Relaxed structures from a DFT study of interstitial H at the coincidence interface of tetragonal MoSi2(110) with β-Si3N4(0001)

They can include metastable forms and reference structures, such as a clean host or a free molecule. Learned potentials proposed many of the starting structures, and made any amorphous part.

A periodic cell (HMo18N32Si60), relaxed in r2SCAN with the first 23 atoms held:
111
Lattice="6.7653 3.9183 0 -6.7868 3.9183 0 -1.0811 -1.0037 25.6823" pbc="T T T"
Si 0.941 5.972 0.062
Si -1.413 4.756 0.24
Mo -3.772 3.502 0.374
Si 0.759 0.897 0.512
Mo 5.305 3.437 0.501
Si 3.086 4.744 0.546
Mo 0.748 3.453 0.586
N -0.237 2.461 22.421
N 4.633 2.502 22.407
N -4.623 2.764 22.398
Si 1.504 2.248 22.485
Si 3.913 4.116 22.478
Si 1.093 5.274 22.542
N 2.167 3.876 22.606
N -2.298 1.153 23.783
N 2.047 1.276 23.806
Si -4.085 3.576 23.821
Si -1.153 2.476 23.9
N -2.33 3.887 23.904
Si -1.728 5.633 23.895
N 0.05 5.395 23.954
Si -2.576 1.001 25.525
Si 1.743 1.267 25.553
Si -0.385 0.186 2.639
Si -4.887 2.814 2.633
Si 4.146 2.788 2.643
Si -2.643 4.108 2.556
Mo -2.633 1.512 2.722
Mo 1.891 1.488 2.712
Si -0.389 2.799 2.689
Si 1.889 4.109 2.691
Mo -0.378 5.412 2.692
Si 0.77 0.851 4.88
Si -1.507 2.158 4.934
Si 3.016 2.153 4.909
Mo -3.76 3.465 4.923
Mo 0.752 3.461 4.94
Mo 5.27 3.46 4.92
Si -1.498 4.774 4.884
Si 3.019 4.778 4.902
Si 0.738 6.067 4.901
Mo 1.887 1.507 7.139
Si 4.156 2.825 7.14
Si -0.368 0.197 7.151
Mo -2.626 1.503 7.162
Si -4.886 2.812 7.162
Si -0.365 2.823 7.18
Si -2.64 4.109 7.177
Si 1.867 4.121 7.198
Mo -0.379 5.434 7.157
Si 2.986 2.151 9.317
Si 0.759 0.854 9.402
Mo -3.755 3.47 9.379
Mo 0.745 3.489 9.393
Mo 5.28 3.478 9.372
Si -1.469 4.773 9.437
Si -1.501 2.166 9.458
Si 2.988 4.81 9.457
Si 0.736 6.075 9.525
Si 4.051 2.821 11.389
Mo 1.899 1.503 11.498
Si -2.625 4.103 11.55
Si -0.395 0.303 11.596
Mo -2.673 1.466 11.618
Mo -0.429 5.493 11.747
Si 1.839 4.029 11.8
Si -0.522 2.783 12.236
Si -5.06 3.082 12.201
H -2.842 5.745 13.504
Si 1.473 2.161 13.841
N 2.146 3.87 13.835
Si 3.966 4.139 13.823
N -4.662 2.693 13.888
Si 0.998 5.236 13.915
N -2.144 6.366 13.93
N -0.23 2.504 13.967
N -2.37 3.857 15.189
N -2.297 0.989 15.308
N 1.953 1.329 15.308
Si -1.302 2.449 15.283
Si -4.115 3.643 15.253
Si -1.644 5.455 15.338
N 0.084 5.292 15.38
Si 1.446 2.225 16.722
N -0.315 2.417 16.732
N -4.607 2.803 16.715
N 2.172 3.847 16.692
Si 3.936 4.038 16.729
Si 1.132 5.28 16.769
N -2.127 6.341 16.754
Si -4.11 3.672 18.148
N -2.348 3.859 18.148
N -2.33 0.981 18.159
N 1.935 1.365 18.16
Si -1.303 2.425 18.162
N 0.135 5.302 18.197
Si -1.63 5.477 18.183
Si 1.458 2.239 19.601
N -0.306 2.417 19.589
N 4.674 2.441 19.597
N -4.62 2.822 19.582
N 2.173 3.861 19.625
Si 3.935 4.054 19.604
Si 1.125 5.291 19.638
N -2.331 1.012 21.016
N 1.961 1.377 21.025
Si -1.289 2.443 21.033
Si -4.107 3.676 21.01
Si -1.636 5.497 21.036
N -2.345 3.873 21.067
N 0.123 5.302 21.07

A periodic cell (HMo18N32Si60), relaxed in r2SCAN with the first 23 atoms held:
111
Lattice="6.7653 3.9183 0 -6.7868 3.9183 0 -1.0811 -1.0037 25.6823" pbc="T T T"
Si 0.941 5.972 0.062
Si -1.413 4.756 0.24
Mo -3.772 3.502 0.374
Si 0.759 0.897 0.512
Mo 5.305 3.437 0.501
Si 3.086 4.744 0.546
Mo 0.748 3.453 0.586
N -0.237 2.461 22.421
N 4.633 2.502 22.407
N -4.623 2.764 22.398
Si 1.504 2.248 22.485
Si 3.913 4.116 22.478
Si 1.093 5.274 22.542
N 2.167 3.876 22.606
N -2.298 1.153 23.783
N 2.047 1.276 23.806
Si -4.085 3.576 23.821
Si -1.153 2.476 23.9
N -2.33 3.887 23.904
Si -1.728 5.633 23.895
N 0.05 5.395 23.954
Si -2.576 1.001 25.525
Si 1.743 1.267 25.553
Si -2.607 4.08 2.549
Si -0.347 0.154 2.636
Si -4.849 2.785 2.63
Si 4.185 2.755 2.643
Mo -2.593 1.484 2.713
Mo 1.93 1.459 2.706
Si -0.349 2.766 2.692
Si 1.929 4.076 2.685
Mo -0.339 5.387 2.683
Si 0.839 0.796 4.882
Si -1.435 2.099 4.928
Si 3.085 2.097 4.907
Mo -3.69 3.41 4.91
Mo 0.822 3.404 4.932
Mo 5.34 3.405 4.918
Si -1.431 4.714 4.871
Si 3.088 4.718 4.896
Si 0.808 6.012 4.888
Mo -2.531 1.421 7.143
Mo 1.99 1.427 7.133
Si -4.787 2.734 7.141
Si 4.247 2.735 7.149
Mo -0.277 5.346 7.131
Si -0.275 0.117 7.175
Si -0.266 2.737 7.177
Si -2.542 4.033 7.166
Si 1.976 4.036 7.187
Mo -3.627 3.361 9.347
Mo 5.406 3.365 9.348
Si 0.907 0.748 9.412
Si -1.378 2.052 9.427
Si 3.146 2.073 9.397
Mo 0.872 3.359 9.372
Si -1.385 4.684 9.412
Si 0.887 5.973 9.404
Si 3.142 4.669 9.488
Mo 2.036 1.418 11.534
Mo -0.188 5.299 11.542
Si -0.242 0.037 11.556
Mo -2.502 1.334 11.619
Si -2.512 3.945 11.58
Si -0.278 2.726 11.902
Si 2 4.002 11.863
Si 4.427 2.419 12.249
Si -4.755 2.898 12.199
H -0.515 1.284 13.757
Si 1.53 2.185 13.845
N -0.337 2.288 13.902
N 1.971 3.927 13.872
Si 3.752 4.259 13.935
Si 0.777 5.307 13.881
N 4.386 2.629 14.012
N -4.862 2.732 13.961
N -2.486 3.918 15.147
N 1.875 1.37 15.34
Si -1.431 2.54 15.318
Si -4.24 3.663 15.258
Si -1.833 5.555 15.293
N -2.455 1.123 15.383
N -0.094 5.294 15.379
Si 1.364 2.273 16.734
N -0.401 2.478 16.727
N -4.728 2.842 16.726
N 2.066 3.9 16.701
Si 1.002 5.321 16.745
N 4.545 2.484 16.767
Si 3.826 4.101 16.77
Si -4.196 3.702 18.143
N -2.431 3.895 18.135
N -2.397 1.023 18.191
N 1.857 1.399 18.16
Si -1.376 2.47 18.175
N 0.052 5.332 18.204
Si -1.711 5.517 18.172
Si 1.41 2.265 19.605
N -0.353 2.448 19.588
N 4.624 2.461 19.609
N -4.674 2.844 19.581
N 2.127 3.885 19.63
Si 3.889 4.076 19.622
Si 1.073 5.312 19.628
N -2.351 1.025 21.027
N 1.936 1.388 21.018
Si -1.311 2.457 21.042
Si -4.133 3.685 21.004
Si -1.656 5.504 21.031
N -2.37 3.882 21.067
N 0.101 5.311 21.078

A periodic cell (HMo18N32Si60), relaxed in r2SCAN with the first 23 atoms held:
111
Lattice="6.7653 3.9183 0 -6.7868 3.9183 0 -1.0811 -1.0037 25.6823" pbc="T T T"
Si 0.941 5.972 0.062
Si -1.413 4.756 0.24
Mo -3.772 3.502 0.374
Si 0.759 0.897 0.512
Mo 5.305 3.437 0.501
Si 3.086 4.744 0.546
Mo 0.748 3.453 0.586
N -0.237 2.461 22.421
N 4.633 2.502 22.407
N -4.623 2.764 22.398
Si 1.504 2.248 22.485
Si 3.913 4.116 22.478
Si 1.093 5.274 22.542
N 2.167 3.876 22.606
N -2.298 1.153 23.783
N 2.047 1.276 23.806
Si -4.085 3.576 23.821
Si -1.153 2.476 23.9
N -2.33 3.887 23.904
Si -1.728 5.633 23.895
N 0.05 5.395 23.954
Si -2.576 1.001 25.525
Si 1.743 1.267 25.553
Si -0.349 0.123 2.639
Si 4.182 2.724 2.638
Si -4.852 2.754 2.626
Si -2.61 4.051 2.55
Mo 1.925 1.429 2.712
Mo -2.597 1.452 2.716
Si -0.351 2.733 2.684
Si 1.928 4.043 2.687
Mo -0.344 5.355 2.682
Si 0.839 0.738 4.89
Si -1.437 2.041 4.925
Si 3.079 2.04 4.914
Mo 0.818 3.348 4.932
Mo 5.334 3.347 4.921
Mo -3.695 3.354 4.904
Si -1.437 4.66 4.862
Si 3.085 4.66 4.894
Si 0.803 5.957 4.883
Mo -2.537 1.344 7.141
Mo 1.985 1.345 7.149
Si -4.788 2.656 7.129
Si -2.546 3.958 7.138
Mo -0.287 5.262 7.122
Si -0.281 0.04 7.178
Si -0.265 2.655 7.174
Si 4.235 2.656 7.163
Si 1.965 3.948 7.182
Mo -3.631 3.264 9.339
Si 0.824 5.865 9.341
Si -1.363 1.962 9.412
Mo 0.882 3.262 9.383
Mo 5.401 3.259 9.355
Si 3.138 4.531 9.404
Si -1.39 4.57 9.397
Si 0.892 0.681 9.462
Si 3.122 1.944 9.515
Si -4.756 2.45 11.402
Mo -2.524 1.246 11.52
Mo -0.215 5.221 11.541
Si -0.301 -0.034 11.604
Si -2.46 3.872 11.565
Mo 2.011 1.162 11.7
Si 2.038 3.815 11.848
Si -0.454 2.544 12.223
Si 4.393 2.47 12.18
H -3.844 2.665 13.485
N 2.081 4.042 13.805
Si 0.895 5.454 13.813
Si 1.481 2.332 13.937
N -4.722 2.953 13.935
Si 3.906 4.327 13.875
N -0.244 2.54 13.978
N 4.438 2.66 13.958
N -2.407 3.996 15.18
Si -1.339 2.591 15.298
Si -4.155 3.822 15.331
N 0.017 5.477 15.318
Si -1.743 5.632 15.261
N -2.388 1.182 15.359
N 1.933 1.493 15.38
N 4.603 2.549 16.741
N -4.67 2.939 16.741
N 2.112 3.991 16.694
Si 3.879 4.169 16.744
Si 1.06 5.422 16.725
Si 1.402 2.371 16.775
N -0.356 2.549 16.751
N -2.367 1.075 18.187
N 1.9 1.467 18.18
Si -1.346 2.524 18.179
Si -4.154 3.77 18.172
N -2.394 3.955 18.152
N 0.09 5.398 18.177
Si -1.674 5.577 18.153
Si 1.428 2.307 19.623
N -0.334 2.484 19.601
N 4.648 2.5 19.6
N -4.653 2.882 19.583
N 2.145 3.925 19.631
Si 3.909 4.114 19.611
Si 1.092 5.351 19.617
N -2.343 1.042 21.032
N 1.949 1.406 21.023
Si -1.306 2.473 21.044
Si -4.122 3.702 21.015
Si -1.647 5.524 21.02
N -2.362 3.901 21.072
N 0.111 5.33 21.067

A periodic cell (HMo18N32Si60), relaxed in r2SCAN with the first 23 atoms held:
111
Lattice="6.7653 3.9183 0 -6.7868 3.9183 0 -1.0811 -1.0037 25.6823" pbc="T T T"
Si 0.941 5.972 0.062
Si -1.413 4.756 0.24
Mo -3.772 3.502 0.374
Si 0.759 0.897 0.512
Mo 5.305 3.437 0.501
Si 3.086 4.744 0.546
Mo 0.748 3.453 0.586
N -0.237 2.461 22.421
N 4.633 2.502 22.407
N -4.623 2.764 22.398
Si 1.504 2.248 22.485
Si 3.913 4.116 22.478
Si 1.093 5.274 22.542
N 2.167 3.876 22.606
N -2.298 1.153 23.783
N 2.047 1.276 23.806
Si -4.085 3.576 23.821
Si -1.153 2.476 23.9
N -2.33 3.887 23.904
Si -1.728 5.633 23.895
N 0.05 5.395 23.954
Si -2.576 1.001 25.525
Si 1.743 1.267 25.553
Si -0.366 0.165 2.648
Si -4.868 2.795 2.643
Si -2.626 4.089 2.563
Mo -2.615 1.492 2.729
Mo 1.909 1.468 2.723
Si -0.368 2.778 2.699
Si 4.167 2.767 2.654
Si 1.908 4.086 2.696
Mo -0.359 5.394 2.704
Si 0.805 0.814 4.905
Si -1.471 2.121 4.945
Si 3.051 2.115 4.929
Mo -3.725 3.429 4.939
Mo 5.305 3.424 4.942
Si -1.465 4.737 4.902
Si 3.052 4.739 4.914
Si 0.772 6.032 4.917
Mo 0.787 3.424 4.954
Si -0.326 0.141 7.204
Mo -2.578 1.45 7.169
Mo 1.94 1.458 7.165
Si -4.842 2.76 7.184
Si -0.312 2.77 7.199
Si 4.2 2.77 7.183
Si -2.591 4.064 7.201
Si 1.918 4.067 7.214
Mo -0.332 5.38 7.174
Si 0.827 0.796 9.422
Si -1.43 2.102 9.437
Si 3.083 2.106 9.425
Mo -3.69 3.4 9.386
Mo 0.81 3.422 9.406
Mo 5.327 3.4 9.422
Si -1.415 4.711 9.488
Si 3.05 4.715 9.456
Si 0.799 6.013 9.56
Mo 1.953 1.442 11.525
Si -0.265 0.192 11.591
Mo -2.574 1.404 11.571
Si -2.599 4.013 11.607
Mo -0.347 5.404 11.747
Si 4.162 2.611 11.926
Si 1.945 4.006 11.855
Si -0.397 2.67 12.199
Si -4.797 2.946 12.217
H -2.782 1.885 13.207
N 4.721 2.578 13.738
N 2.181 3.908 13.846
Si 1.521 2.182 13.864
Si 3.984 4.216 13.854
N -0.202 2.494 13.958
N -4.85 2.767 13.977
Si 0.976 5.239 13.952
N -2.414 3.882 15.116
Si -1.715 5.506 15.189
N -2.315 1.054 15.335
N 1.979 1.386 15.338
Si -1.302 2.508 15.271
Si -4.17 3.671 15.261
N 0.012 5.251 15.377
Si 1.434 2.27 16.732
N -0.328 2.456 16.73
N 4.623 2.453 16.672
N -4.659 2.836 16.725
N 2.145 3.895 16.695
Si 3.911 4.076 16.725
Si 1.079 5.31 16.757
Si -4.142 3.697 18.144
N -2.378 3.88 18.12
Si -1.665 5.504 18.123
N -2.343 1 18.162
N 1.918 1.397 18.165
Si -1.323 2.452 18.154
N 0.098 5.33 18.192
Si 1.441 2.26 19.603
N -0.323 2.437 19.586
N 4.652 2.451 19.571
N -4.641 2.84 19.58
N 2.153 3.883 19.626
Si 3.918 4.069 19.598
Si 1.1 5.31 19.627
N -2.337 1.016 21.018
N 1.952 1.387 21.024
Si -1.298 2.451 21.03
Si -4.118 3.684 21.005
Si -1.646 5.507 21.015
N -2.356 3.88 21.063
N 0.113 5.314 21.071

A periodic cell (HMo18N32Si60), relaxed in r2SCAN with the first 23 atoms held:
111
Lattice="6.7653 3.9183 0 -6.7868 3.9183 0 -1.0811 -1.0037 25.6823" pbc="T T T"
Si 0.941 5.972 0.062
Si -1.413 4.756 0.24
Mo -3.772 3.502 0.374
Si 0.759 0.897 0.512
Mo 5.305 3.437 0.501
Si 3.086 4.744 0.546
Mo 0.748 3.453 0.586
N -0.237 2.461 22.421
N 4.633 2.502 22.407
N -4.623 2.764 22.398
Si 1.504 2.248 22.485
Si 3.913 4.116 22.478
Si 1.093 5.274 22.542
N 2.167 3.876 22.606
N -2.298 1.153 23.783
N 2.047 1.276 23.806
Si -4.085 3.576 23.821
Si -1.153 2.476 23.9
N -2.33 3.887 23.904
Si -1.728 5.633 23.895
N 0.05 5.395 23.954
Si -2.576 1.001 25.525
Si 1.743 1.267 25.553
Si -0.35 0.152 2.638
Si -4.852 2.783 2.63
Si 4.182 2.753 2.645
Si -2.61 4.078 2.55
Mo -2.596 1.482 2.716
Mo 1.927 1.457 2.709
Si -0.351 2.764 2.693
Si 1.926 4.073 2.687
Mo -0.342 5.384 2.685
Si 0.834 0.792 4.886
Si -1.44 2.096 4.931
Si 3.08 2.093 4.911
Mo -3.695 3.406 4.913
Mo 0.817 3.4 4.936
Mo 5.334 3.401 4.923
Si -1.437 4.711 4.872
Si 3.083 4.714 4.9
Si 0.803 6.009 4.889
Mo 1.981 1.425 7.143
Si -4.795 2.73 7.139
Mo -0.286 5.34 7.131
Si -0.282 0.112 7.183
Mo -2.537 1.414 7.151
Si -0.273 2.73 7.183
Si 4.239 2.731 7.157
Si -2.55 4.028 7.167
Si 1.967 4.03 7.194
Mo -3.638 3.354 9.342
Si 0.889 0.745 9.427
Si -1.388 2.044 9.442
Si 3.134 2.063 9.414
Mo 5.399 3.349 9.363
Mo 0.86 3.364 9.382
Si -1.386 4.676 9.407
Si 0.883 5.975 9.387
Si 3.124 4.66 9.485
Mo 2.021 1.386 11.539
Si -0.264 0.057 11.585
Mo -2.535 1.331 11.612
Si -2.543 3.917 11.559
Mo -0.223 5.282 11.559
Si 2 3.967 11.864
Si -0.352 2.613 12.088
Si 4.363 2.386 12.228
Si -4.798 2.861 12.176
H -0.535 4.902 13.211
N 1.996 3.905 13.848
Si 1.425 2.154 13.863
N -0.314 2.438 13.886
Si 3.806 4.228 13.923
N 4.417 2.601 13.992
N -4.846 2.722 13.951
Si 0.868 5.274 13.981
N -2.469 3.903 15.143
Si -1.381 2.509 15.244
N 1.875 1.357 15.336
Si -4.216 3.664 15.259
Si -1.822 5.54 15.298
N -2.443 1.109 15.364
N -0.066 5.32 15.415
Si 1.367 2.266 16.729
N -0.392 2.462 16.706
N -4.705 2.839 16.73
N 2.075 3.897 16.7
N 4.552 2.478 16.763
Si 3.837 4.1 16.758
Si 1.021 5.324 16.777
Si -4.18 3.704 18.145
N -2.417 3.895 18.136
N -2.39 1.021 18.182
N 1.869 1.399 18.16
Si -1.365 2.465 18.151
N 0.06 5.336 18.219
Si -1.705 5.516 18.172
Si 1.415 2.264 19.602
N -0.348 2.446 19.578
N 4.627 2.462 19.608
N -4.664 2.844 19.584
N 2.132 3.886 19.632
Si 3.894 4.078 19.616
Si 1.081 5.313 19.637
N -2.348 1.025 21.026
N 1.938 1.389 21.019
Si -1.307 2.456 21.033
Si -4.129 3.687 21.004
Si -1.654 5.505 21.029
N -2.366 3.883 21.068
N 0.103 5.312 21.082

A periodic cell (HMo18N32Si60), relaxed in r2SCAN with the first 23 atoms held:
111
Lattice="6.7653 3.9183 0 -6.7868 3.9183 0 -1.0811 -1.0037 25.6823" pbc="T T T"
Si 0.941 5.972 0.062
Si -1.413 4.756 0.24
Mo -3.772 3.502 0.374
Si 0.759 0.897 0.512
Mo 5.305 3.437 0.501
Si 3.086 4.744 0.546
Mo 0.748 3.453 0.586
N -0.237 2.461 22.421
N 4.633 2.502 22.407
N -4.623 2.764 22.398
Si 1.504 2.248 22.485
Si 3.913 4.116 22.478
Si 1.093 5.274 22.542
N 2.167 3.876 22.606
N -2.298 1.153 23.783
N 2.047 1.276 23.806
Si -4.085 3.576 23.821
Si -1.153 2.476 23.9
N -2.33 3.887 23.904
Si -1.728 5.633 23.895
N 0.05 5.395 23.954
Si -2.576 1.001 25.525
Si 1.743 1.267 25.553
Si -0.362 0.162 2.646
Si -4.863 2.792 2.643
Si -2.622 4.087 2.562
Mo -2.61 1.489 2.728
Mo 1.914 1.465 2.722
Si -0.362 2.775 2.7
Si 4.171 2.764 2.654
Si 1.913 4.083 2.696
Mo -0.354 5.392 2.703
Si 0.814 0.809 4.904
Si -1.462 2.116 4.945
Si 3.059 2.111 4.927
Mo -3.716 3.423 4.937
Mo 5.313 3.42 4.939
Si -1.456 4.732 4.901
Si 3.06 4.734 4.915
Si 0.781 6.027 4.914
Mo 0.795 3.42 4.954
Si -0.315 0.132 7.197
Mo -2.565 1.442 7.175
Mo 1.951 1.453 7.161
Si -4.829 2.752 7.18
Si -0.3 2.764 7.202
Si 4.213 2.764 7.178
Si -2.579 4.056 7.195
Si 1.932 4.059 7.219
Mo -0.316 5.37 7.172
Si 0.838 0.781 9.405
Si -1.414 2.095 9.447
Si 3.093 2.094 9.421
Mo -3.68 3.405 9.377
Mo 0.83 3.404 9.425
Mo 5.352 3.387 9.416
Si -1.394 4.707 9.468
Si 3.075 4.711 9.463
Si 0.819 6.002 9.562
Mo 1.998 1.409 11.549
Si -0.236 0.155 11.59
Mo -2.553 1.385 11.561
Si -2.542 3.966 11.57
Si 1.979 4.017 11.848
Mo -0.335 5.386 11.755
Si 4.216 2.644 11.863
Si -0.394 2.612 12.184
Si -4.706 2.844 12.184
H -4.192 5.178 13.157
N 4.734 2.569 13.723
N 2.179 3.882 13.843
Si 4.018 4.233 13.81
Si 1.49 2.231 13.937
Si 0.99 5.246 13.949
N -0.215 2.498 13.953
N -4.801 2.751 13.964
N -2.415 3.897 15.122
Si -1.708 5.519 15.177
N -2.334 1.066 15.319
Si -1.325 2.51 15.269
Si -4.164 3.663 15.267
N 1.945 1.375 15.362
N 0.021 5.261 15.369
N -0.343 2.462 16.728
N 4.622 2.46 16.663
N -4.66 2.833 16.727
N 2.135 3.89 16.695
Si 3.902 4.08 16.712
Si 1.417 2.268 16.754
Si 1.076 5.31 16.758
Si -4.147 3.696 18.148
N -2.386 3.886 18.121
Si -1.671 5.509 18.118
N -2.353 1.003 18.155
N 1.908 1.394 18.175
Si -1.334 2.455 18.155
N 0.093 5.332 18.19
Si 1.434 2.262 19.61
N -0.33 2.439 19.585
N 4.648 2.454 19.568
N -4.644 2.839 19.581
N 2.147 3.883 19.625
Si 3.913 4.071 19.595
Si 1.095 5.311 19.627
N -2.34 1.017 21.016
N 1.949 1.387 21.025
Si -1.301 2.452 21.032
Si -4.12 3.684 21.006
Si -1.649 5.508 21.014
N -2.359 3.881 21.061
N 0.11 5.314 21.07

A slab (HMo18N32Si60), relaxed in r2SCAN with the first 23 atoms held:
111
Lattice="6.7653 3.9183 0 -6.7868 3.9183 0 0 0 36.77" pbc="T T F"
N -0.237 2.461 15.292
N -4.623 2.764 15.269
Si 3.913 4.116 15.349
N -2.154 6.42 15.278
Si 1.504 2.248 15.356
Si 1.093 5.274 15.412
N 2.167 3.876 15.477
N 2.047 1.276 16.677
Si -4.085 3.576 16.692
N 4.467 5.071 16.654
Si -1.153 2.476 16.771
N -2.33 3.887 16.775
N 0.05 5.395 16.824
Si -1.728 5.633 16.766
Si 1.743 1.267 18.424
Si 4.189 4.919 18.395
Si -0.14 4.968 18.615
Si -2.494 3.752 18.793
Mo 1.912 6.416 18.927
Mo -0.333 2.449 19.139
Si 2.005 3.74 19.099
Si 6.443 3.812 19.066
Mo -2.563 6.351 19.054
H 4.423 4.807 5.465
N 2.192 3.876 6.512
Si 4.029 4.004 6.626
N -0.26 2.477 6.744
N -4.621 2.811 6.727
N -2.121 6.386 6.746
Si 1.373 5.331 6.936
Si 1.333 2.465 6.954
Si -1.301 2.429 8.056
Si -4.106 3.687 8.055
N -2.346 3.869 8.081
N 4.424 4.914 8.116
Si -1.641 5.494 8.058
N 1.996 1.425 8.152
N 0.149 5.263 8.152
Si 3.964 4.032 9.544
Si 1.434 2.253 9.61
N -0.323 2.403 9.582
N -4.629 2.866 9.576
N 2.173 3.875 9.559
Si 1.137 5.326 9.614
N -2.081 6.348 9.578
N 1.947 1.39 11.036
Si -1.308 2.426 10.998
Si -4.108 3.691 10.999
N -2.347 3.868 11.021
N 4.431 4.9 11.007
N 0.14 5.31 11.048
Si -1.626 5.489 11.002
N -4.622 2.835 12.447
Si 3.937 4.058 12.448
N -2.108 6.361 12.45
Si 1.454 2.253 12.467
N -0.311 2.42 12.451
N 2.172 3.871 12.502
Si 1.126 5.3 12.488
N 1.959 1.383 13.901
Si -1.292 2.443 13.886
Si -4.108 3.682 13.868
N -2.346 3.876 13.948
N 4.433 4.928 13.886
N 0.126 5.307 13.94
Si -1.634 5.502 13.884
Si -3.726 3.094 21.123
Si 5.299 3.088 21.207
Si -3.717 5.693 21.208
Si 0.8 5.721 21.199
Mo 0.809 0.471 21.292
Si -1.465 1.787 21.253
Si 0.807 3.094 21.254
Mo -1.46 4.399 21.274
Mo 3.049 4.416 21.296
Si 1.936 1.133 23.496
Mo -0.324 2.439 23.528
Mo 4.191 2.443 23.521
Si -2.575 3.755 23.454
Si 1.944 3.757 23.472
Si 6.461 3.752 23.468
Si -0.341 5.048 23.477
Si 4.181 5.053 23.508
Mo 1.928 6.363 23.514
Si -3.716 3.093 25.744
Si 0.806 5.713 25.746
Mo 0.815 0.484 25.767
Si -1.441 1.794 25.759
Si 3.077 1.793 25.754
Si 0.803 3.094 25.757
Si 5.321 3.091 25.752
Mo -1.454 4.402 25.763
Mo 3.062 4.401 25.768
Si 1.927 1.126 28.037
Mo -0.32 2.443 28.009
Mo 4.198 2.442 28.008
Si -2.566 3.758 28.037
Si 1.951 3.758 28.041
Si 6.469 3.758 28.039
Si -0.343 5.045 28.035
Si 4.175 5.045 28.038
Mo 1.929 6.361 28.005
Mo 0.815 0.482 30.198
Mo -1.454 4.401 30.198
Mo 3.063 4.402 30.199
Si -1.425 1.81 30.273
Si 3.093 1.809 30.272
Si -3.732 3.075 30.272
Si 0.785 3.075 30.274
Si 5.303 3.075 30.273
Si 0.823 5.728 30.269

A slab (HMo18N32Si60), relaxed in r2SCAN with the first 23 atoms held:
111
Lattice="6.7653 3.9183 0 -6.7868 3.9183 0 0 0 36.77" pbc="T T F"
N -0.237 2.461 15.292
N -4.623 2.764 15.269
Si 3.913 4.116 15.349
N -2.154 6.42 15.278
Si 1.504 2.248 15.356
Si 1.093 5.274 15.412
N 2.167 3.876 15.477
N 2.047 1.276 16.677
Si -4.085 3.576 16.692
N 4.467 5.071 16.654
Si -1.153 2.476 16.771
N -2.33 3.887 16.775
N 0.05 5.395 16.824
Si -1.728 5.633 16.766
Si 1.743 1.267 18.424
Si 4.189 4.919 18.395
Si -0.14 4.968 18.615
Si -2.494 3.752 18.793
Mo 1.912 6.416 18.927
Mo -0.333 2.449 19.139
Si 2.005 3.74 19.099
Si 6.443 3.812 19.066
Mo -2.563 6.351 19.054
H -0.702 2.859 5.916
N 2.159 3.862 6.511
Si 1.428 2.192 6.66
N -0.284 2.44 6.739
N -4.598 2.779 6.7
N -2.17 6.354 6.713
Si 3.836 3.819 6.951
Si 1.367 5.332 6.975
Si -4.136 3.678 8.048
N -2.366 3.867 8.046
N 1.914 1.382 8.126
Si -1.35 2.449 8.118
N 4.385 4.918 8.149
Si -1.645 5.488 8.06
N 0.129 5.242 8.152
N 2.169 3.864 9.535
Si 1.423 2.24 9.567
N -0.342 2.403 9.557
N -4.638 2.85 9.565
Si 3.942 4.027 9.619
Si 1.125 5.314 9.622
N -2.092 6.346 9.57
N 1.929 1.39 11.005
Si -1.312 2.44 11.014
Si -4.123 3.689 10.998
N -2.358 3.867 11.003
N 4.435 4.906 11.024
N 0.13 5.3 11.042
Si -1.636 5.481 11.013
N -0.31 2.426 12.441
N -4.63 2.836 12.437
N -2.112 6.361 12.444
Si 1.454 2.25 12.459
N 2.172 3.871 12.48
Si 3.935 4.056 12.472
Si 1.121 5.301 12.495
N 1.957 1.384 13.884
Si -1.288 2.449 13.898
Si -4.112 3.679 13.875
N -2.348 3.875 13.928
N 4.436 4.932 13.882
N 0.123 5.306 13.93
Si -1.639 5.502 13.896
Si -3.728 3.094 21.124
Si 3.069 1.777 21.21
Si 5.296 3.089 21.207
Si 0.798 5.722 21.202
Mo 0.807 0.473 21.291
Si -1.467 1.788 21.253
Si 0.805 3.095 21.255
Mo -1.461 4.4 21.275
Mo 3.047 4.416 21.296
Si 1.934 1.135 23.497
Mo -0.326 2.44 23.529
Mo 4.189 2.445 23.522
Si -2.578 3.757 23.455
Si 1.942 3.759 23.473
Si 6.459 3.754 23.468
Si -0.344 5.05 23.478
Si 4.179 5.055 23.509
Mo 1.926 6.365 23.515
Si -3.718 3.095 25.745
Si 0.804 5.714 25.747
Mo 0.812 0.485 25.767
Si -1.444 1.796 25.76
Si 3.074 1.795 25.755
Si 0.8 3.096 25.758
Si 5.318 3.092 25.753
Mo -1.457 4.404 25.764
Mo 3.06 4.403 25.769
Si 1.924 1.128 28.037
Mo -0.323 2.444 28.009
Mo 4.195 2.444 28.009
Si -2.569 3.76 28.038
Si 1.948 3.76 28.041
Si 6.466 3.759 28.04
Si -0.346 5.047 28.035
Si 4.172 5.047 28.038
Mo 1.925 6.362 28.006
Mo 0.812 0.484 30.199
Mo -1.458 4.403 30.199
Mo 3.06 4.403 30.2
Si -1.428 1.811 30.274
Si 3.09 1.811 30.273
Si -3.735 3.077 30.273
Si 0.782 3.076 30.275
Si 5.299 3.076 30.274
Si 0.82 5.729 30.27
